Relaxed structures: In0.9375Al0.0625As/In0.25Al0.75Sb on In0.25Al0.75Sb(001)

Each layer is strained to the substrate's lattice, and an alloy is one quasirandom cell.

Bulk In0.9375Al0.0625As, strained in its (001) plane (In0.9375Al0.0625As), relaxed in r2SCAN+rVV10:
{"group": "P-4m2", "cell": {"a": 8.846, "c": 11.662}, "sites": [["Al", "1c", 0.5, 0.5, 0.5], ["As", "4j", 0, 0.25, 0.3752], ["As", "4j", 0, 0.251, 0.8723], ["As", "4k", 0.2498, 0.5, 0.1249], ["As", "4k", 0.2616, 0.5, 0.6171], ["In", "1a", 0, 0, 0], ["In", "1b", 0.5, 0.5, 0], ["In", "1d", 0, 0, 0.5], ["In", "2g", 0, 0.5, 0.5], ["In", "2g", 0, 0.5, 0.9992], ["In", "8l", 0.2521, 0.2524, 0.7474]]}

A superlattice of the two layers (18 Al, 24 As, 30 In and 24 Sb atoms), relaxed in r2SCAN:
96
Lattice="8.8459 0 0 0 8.8459 0 0 0 36.2401" pbc="T T T"
In 4.443 0.008 0.732
In 8.826 0.008 0.722
In 8.825 4.416 0.73
In 4.444 4.416 0.77
As 2.209 0.015 2.184
As 6.637 0.007 2.226
As 2.201 4.408 2.199
As 6.645 4.416 2.243
In 2.208 2.209 3.704
In 6.638 2.208 3.704
In 2.209 6.637 3.65
In 6.638 6.638 3.681
As 0.007 6.636 5.128
As 4.417 6.635 5.122
As 4.434 2.211 5.174
As 8.835 2.21 5.18
In 4.445 4.445 6.619
In 8.825 4.445 6.62
In 4.445 8.824 6.619
In 8.825 8.824 6.621
As 2.211 -0.001 8.042
As 2.212 4.424 8.046
As 6.635 4.528 8.137
As 6.636 8.74 8.133
In 2.209 2.208 9.495
In 6.637 2.208 9.499
In 2.21 6.637 9.492
Al 6.637 6.637 9.497
As 4.525 6.644 10.847
As 4.421 2.202 10.945
As 8.744 6.638 10.861
As 0.002 2.208 10.958
In 4.438 4.449 12.344
In 8.83 4.449 12.376
In 4.44 8.819 12.384
In 8.83 8.82 12.391
As 2.229 4.443 13.813
As 6.616 4.426 13.833
As 2.214 8.825 13.855
As 6.633 8.843 13.876
In 2.232 2.23 15.298
In 6.615 2.23 15.306
In 2.233 6.616 15.336
In 6.615 6.615 15.313
As 8.838 2.309 16.748
As 4.433 2.214 16.834
As 8.83 6.536 16.767
As 4.441 6.631 16.855
Al 4.456 0.004 18.098
In 8.811 0.003 18.119
Al 4.451 4.419 18.108
Al 8.814 4.419 18.091
Sb 2.206 4.42 19.533
Sb 2.304 0.004 19.618
Sb 6.635 4.411 19.676
Sb 6.54 0.012 19.76
Al 6.62 6.616 21.216
In 2.223 2.237 21.265
Al 6.619 2.231 21.258
In 2.224 6.61 21.257
Sb 4.527 6.624 22.85
Sb 8.742 6.634 22.826
Sb 4.508 2.221 22.885
Sb 8.76 2.212 22.861
Al 4.462 4.437 24.359
Al 8.801 4.438 24.353
Al 4.464 8.83 24.361
Al 8.804 8.831 24.355
Sb 2.217 4.507 25.796
Sb 2.21 8.762 25.815
Sb 6.623 4.424 25.913
Sb 6.635 8.845 25.931
In 2.231 2.222 27.425
Al 6.62 2.223 27.425
Al 2.228 6.622 27.418
Al 6.623 6.623 27.426
Sb 8.838 6.552 28.901
Sb 8.751 2.295 28.982
Sb 4.437 6.634 28.972
Sb 4.523 2.21 29.054
Al 4.468 4.442 30.528
Al 8.797 4.445 30.531
Al 4.475 8.825 30.531
In 8.795 8.824 30.539
Sb 2.21 4.426 31.943
Sb 2.301 8.844 32.029
Sb 6.63 4.444 32.132
Sb 6.545 8.829 32.216
In 2.226 2.237 33.677
Al 6.618 2.233 33.678
In 2.226 6.61 33.684
Al 6.618 6.616 33.714
Sb 8.761 2.215 35.245
Sb 4.507 2.232 35.282
Sb 4.498 6.614 35.304
Sb 8.77 6.632 35.266
